Relaxed structures: GaVO4

Hydrostatic pressure was applied to GaVO4. The atoms and the lattice relaxed at each pressure.

GaVO4 (I-4), relaxed in GAM (VASP):
{"group": "I-4", "cell": {"a": 5.461, "c": 8.135}, "sites": [["Ga", "2a", 0, 0, 0], ["O", "8g", 0.097, 0.2607, 0.8702], ["V", "2d", 0, 0.5, 0.75]]}

GaVO4 (I-4), at 2 GPa, relaxed in HSE06 (VASP) (doubtful: two programs disagree under PBEsol):
{"group": "I-4", "cell": {"a": 5.083, "c": 8.028}, "sites": [["Ga", "2a", 0, 0, 0], ["O", "8g", 0.1335, 0.2609, 0.8699], ["V", "2d", 0, 0.5, 0.75]]}

GaVO4 (I-4), at 2 GPa, relaxed in PBEsol (VASP) (doubtful: two programs disagree under PBEsol):
{"group": "I-4", "cell": {"a": 4.911, "c": 8.101}, "sites": [["Ga", "2a", 0, 0, 0], ["O", "8g", 0.1556, 0.2599, 0.8696], ["V", "2d", 0, 0.5, 0.75]]}

GaVO4 (I-4), at 2 GPa, relaxed in r2SCAN (VASP) (doubtful: two programs disagree under PBEsol):
{"group": "I-4", "cell": {"a": 4.836, "c": 8.151}, "sites": [["Ga", "2a", 0, 0, 0], ["O", "8g", 0.1637, 0.2602, 0.8695], ["V", "2d", 0, 0.5, 0.75]]}

GaVO4 (I-4), at 2 GPa, relaxed in GAM (VASP):
{"group": "I-4", "cell": {"a": 5.006, "c": 8.178}, "sites": [["Ga", "2a", 0, 0, 0], ["O", "8g", 0.1499, 0.2612, 0.8692], ["V", "2d", 0, 0.5, 0.75]]}

GaVO4 (I-4), at 4 GPa, relaxed in HSE06 (VASP) (doubtful: two programs disagree under PBEsol):
{"group": "I-4", "cell": {"a": 4.697, "c": 8.187}, "sites": [["Ga", "2a", 0, 0, 0], ["O", "8g", 0.1726, 0.2607, 0.8687], ["V", "2d", 0, 0.5, 0.75]]}

GaVO4 (I-4), at 4 GPa, relaxed in PBEsol (VASP) (doubtful: two programs disagree under PBEsol):
{"group": "I-4", "cell": {"a": 4.438, "c": 8.411}, "sites": [["Ga", "2a", 0, 0, 0], ["O", "8g", 0.2001, 0.259, 0.868], ["V", "2d", 0, 0.5, 0.75]]}

GaVO4 (I-4), at 4 GPa, relaxed in r2SCAN (VASP) (doubtful: two programs disagree under PBEsol):
{"group": "I-4", "cell": {"a": 4.41, "c": 8.477}, "sites": [["Ga", "2a", 0, 0, 0], ["O", "8g", 0.2023, 0.2595, 0.8681], ["V", "2d", 0, 0.5, 0.75]]}

GaVO4 (I-4), at 4 GPa, relaxed in GAM (VASP):
{"group": "I-4", "cell": {"a": 4.634, "c": 8.395}, "sites": [["Ga", "2a", 0, 0, 0], ["O", "8g", 0.1846, 0.2608, 0.868], ["V", "2d", 0, 0.5, 0.75]]}

GaVO4 (I-4), at 6 GPa, relaxed in HSE06 (VASP):
{"group": "I-4", "cell": {"a": 4.379, "c": 8.442}, "sites": [["Ga", "2a", 0, 0, 0], ["O", "8g", 0.2011, 0.2601, 0.8677], ["V", "2d", 0, 0.5, 0.75]]}

GaVO4 (I-4), at 6 GPa, relaxed in PBEsol (VASP):
{"group": "I-4", "cell": {"a": 4.185, "c": 8.614}, "sites": [["Ga", "2a", 0, 0, 0], ["O", "8g", 0.2235, 0.259, 0.8677], ["V", "2d", 0, 0.5, 0.75]]}

GaVO4 (I-4), at 6 GPa, relaxed in r2SCAN (VASP):
{"group": "I-4", "cell": {"a": 4.188, "c": 8.659}, "sites": [["Ga", "2a", 0, 0, 0], ["O", "8g", 0.2222, 0.2592, 0.8677], ["V", "2d", 0, 0.5, 0.75]]}

GaVO4 (I-4), at 6 GPa, relaxed in GAM (VASP):
{"group": "I-4", "cell": {"a": 4.381, "c": 8.591}, "sites": [["Ga", "2a", 0, 0, 0], ["O", "8g", 0.207, 0.2605, 0.8674], ["V", "2d", 0, 0.5, 0.75]]}
